Relaxed surfaces of KSe30Sc20 (P2/m)

Miller indices refer to the conventional cell with roughly a = 6.7 Å, b = 11.6 Å, c = 17.6 Å, beta = 97.2°. A slab's termination, or an adsorbate's site, needn't be the most stable one. Unless it was free, the lattice is the bulk crystal's, which may come from another functional.

A (120) slab (3 K, 60 Sc and 90 Se atoms), relaxed in r2SCAN with the first 70 atoms held:
153
Lattice="17.7089 0 0 1.6408 17.4993 0 0 0 30.0096" pbc="T T F"
Se 14.819 8.267 12.151
Sc 8.874 9.802 12.236
Se 16.875 1.989 12.312
Se 2.989 11.393 12.322
Sc 10.988 3.396 12.414
Sc 14.775 13.107 12.519
Se 5.121 5.09 12.587
Se 8.868 14.482 12.608
Sc 16.897 6.676 12.714
Se 10.976 8.213 12.819
Sc 5.055 9.749 12.925
Se 13.084 1.943 13.031
Sc 7.177 3.318 13.12
Se 16.83 11.335 13.052
Sc 10.963 13.029 13.225
Se 1.254 5.032 13.317
Se 5.077 14.436 13.327
Sc 13.078 6.623 13.403
Se 7.133 8.158 13.488
Se 9.307 1.914 13.762
Sc 3.384 3.229 13.879
Se 13.102 11.27 13.862
Sc 7.155 12.992 13.932
Se 15.184 4.977 13.97
Se 18.996 14.351 14.051
Se 3.445 8.088 14.334
Sc 15.218 9.627 14.423
Se 5.514 1.823 14.501
Se 9.318 11.202 14.513
Sc 17.314 3.167 14.605
Sc 3.397 12.958 14.664
Se 11.465 4.91 14.771
Se 15.203 14.317 14.782
Sc 5.524 6.501 14.892
Se 17.312 8.034 15.005
K 9.278 16.783 15.005
Sc 11.392 9.566 15.117
Se 1.713 1.75 15.227
Se 5.45 11.157 15.239
Sc 13.519 3.109 15.345
Sc 17.311 12.9 15.405
Se 7.598 4.865 15.497
Se 11.402 14.244 15.508
Sc 1.698 6.441 15.587
Se 13.471 7.979 15.676
Se 15.629 1.716 15.958
Se 1.732 11.09 16.04
Sc 9.761 3.075 16.078
Se 3.814 4.797 16.148
Sc 13.532 12.838 16.131
Se 7.609 14.153 16.248
Se 9.783 7.909 16.521
Sc 3.838 9.444 16.606
Se 11.839 1.631 16.682
Se 15.662 11.035 16.693
Sc 5.952 3.038 16.785
Sc 9.739 12.749 16.889
Se 17.795 4.732 16.958
Se 3.832 14.124 16.978
Sc 11.861 6.318 17.084
Se 5.94 7.854 17.19
Sc 17.728 9.391 17.296
Se 8.048 1.585 17.402
Se 11.795 10.977 17.422
Sc 2.141 2.96 17.491
Sc 5.928 12.671 17.595
Se 13.927 4.674 17.688
Se 17.75 14.078 17.698
Sc 8.042 6.265 17.774
Se 2.097 7.8 17.859
Se 2.097 8.38 7.816
Se 14.023 14.342 8.01
Se 10.206 5.475 8.295
Se 10.19 14.412 8.678
Sc 4.04 6.885 8.755
Se 6.225 5.411 8.859
Sc 12.068 3.794 9.082
Sc 15.867 13.138 9.118
Se 14.238 2.546 9.189
Se 6.331 13.803 9.163
Se 2.497 4.863 9.294
Sc 0.756 6.74 9.348
Se 18.019 11.451 9.395
Sc 8.434 3.928 9.615
Sc 12.202 13.309 9.623
Se 8.501 8.452 9.964
Se 10.392 2.186 10.096
Sc 2.348 9.856 10.087
Se 2.6 14.397 10.124
Se 14.295 11.425 10.258
Sc 8.567 13.308 10.259
K 14.337 17.07 10.273
Sc 4.727 3.706 10.429
Se 16.574 5.286 10.355
Sc 10.375 6.816 10.59
Se 4.659 8.543 10.566
Se 6.783 2.202 10.715
Sc 16.38 10.059 10.945
Se 10.512 11.504 10.963
Sc 4.717 13.313 11.01
Se 12.625 5.3 11.123
Sc 6.743 6.914 11.145
Se 16.477 14.589 11.12
Sc 0.844 3.579 11.192
Se 18.485 8.329 11.395
Se 2.972 2.109 11.503
Sc 14.773 3.409 11.59
Sc 18.73 13.233 11.631
Se 6.773 11.397 11.751
Se 8.819 5.193 11.891
Se 12.675 14.541 11.888
Se 4.262 1.504 18.091
Se 8.111 10.869 18.137
Se 10.147 4.68 18.25
Sc 15.937 2.808 18.367
Sc 2.125 12.656 18.435
Se 13.955 13.954 18.498
Se 16.124 7.733 18.624
Sc 16.076 12.46 18.84
Se 0.455 1.43 18.867
Sc 10.178 9.134 18.855
Se 4.306 10.772 18.883
Sc 12.218 2.739 19.001
Se 6.411 4.567 19.038
Se 10.189 13.809 19.312
Sc 0.601 6.191 19.442
Se 12.28 7.545 19.413
Sc 6.53 9.243 19.429
Se 18.055 10.832 19.56
Sc 12.29 12.318 19.604
Se 2.639 4.554 19.747
K 4.236 16.493 19.722
Se 14.309 1.58 19.796
Sc 8.344 2.762 19.756
Sc 14.618 6.118 19.898
Se 6.541 13.862 19.917
Se 8.422 7.623 20.041
Sc 4.692 2.72 20.376
Sc 8.495 12.136 20.411
Se 16.541 4.478 20.565
Se 14.544 11.09 20.705
Se 2.701 13.532 20.816
Se 10.59 2.303 20.851
Sc 1.057 2.866 20.887
Sc 16.606 9.004 20.878
Sc 4.848 12.263 20.941
Se 10.74 10.61 21.13
Sc 12.971 9.174 21.239
Se 6.731 1.657 21.333
Se 0.849 7.645 21.528
Se 6.732 10.587 21.714
Se 2.896 1.618 21.96
Se 14.695 7.543 22.153
